Relaxed crystal structures

V3O5F (Pmn21), relaxed in r2SCAN+U:
{"group": "Pmn2_1", "cell": {"a": 2.986, "b": 4.541, "c": 13.613}, "sites": [["V", "2a", 0, 0.2031, 0], ["V", "2a", 0, 0.2118, 0.3139], ["V", "2a", 0, 0.2915, 0.6569], ["O", "2a", 0, 0.5162, 0.2242], ["O", "2a", 0, 0.5741, 0.5506], ["O", "2a", 0, 0.9275, 0.0883], ["O", "2a", 0, 0.9543, 0.4208], ["O", "2a", 0, 0.9727, 0.7559], ["F", "2a", 0, 0.5593, 0.8863]]}

MnV2O4F2 (P42/mnm), relaxed in r2SCAN+U:
{"group": "P4_2/mnm", "cell": {"a": 4.535, "c": 9.317}, "sites": [["Mn", "2a", 0, 0, 0], ["V", "4e", 0, 0, 0.3175], ["F", "4f", 0.3161, 0.3161, 0], ["O", "8j", 0.2877, 0.2877, 0.3271]]}

GaV3O6 (Ia-3), relaxed in r2SCAN+U:
{"group": "Ia-3", "cell": {"a": 9.377}, "sites": [["Ga", "8b", 0.25, 0.25, 0.25], ["V", "24d", 0.9671, 0, 0.25], ["O", "48e", 0.3906, 0.155, 0.3786]]}
